Relaxed crystal structures

Ca2TiN2 (P-3m1), relaxed in r2SCAN+rVV10:
{"group": "P-3m1", "cell": {"a": 3.21, "c": 8.701}, "sites": [["Ca", "2d", "1/3", "2/3", 0.2957], ["Ti", "1a", 0, 0, 0], ["N", "2d", "1/3", "2/3", 0.868]]}

Sr2ZrN2 (P-3m1), relaxed in r2SCAN+rVV10:
{"group": "P-3m1", "cell": {"a": 3.438, "c": 9.519}, "sites": [["Sr", "2d", "1/3", "2/3", 0.295], ["Zr", "1a", 0, 0, 0], ["N", "2d", "1/3", "2/3", 0.8726]]}

Ba2ZrN2 (P-3m1), relaxed in r2SCAN+rVV10:
{"group": "P-3m1", "cell": {"a": 3.477, "c": 10.436}, "sites": [["Ba", "2d", "1/3", "2/3", 0.2803], ["Zr", "1a", 0, 0, 0], ["N", "2d", "1/3", "2/3", 0.8869]]}
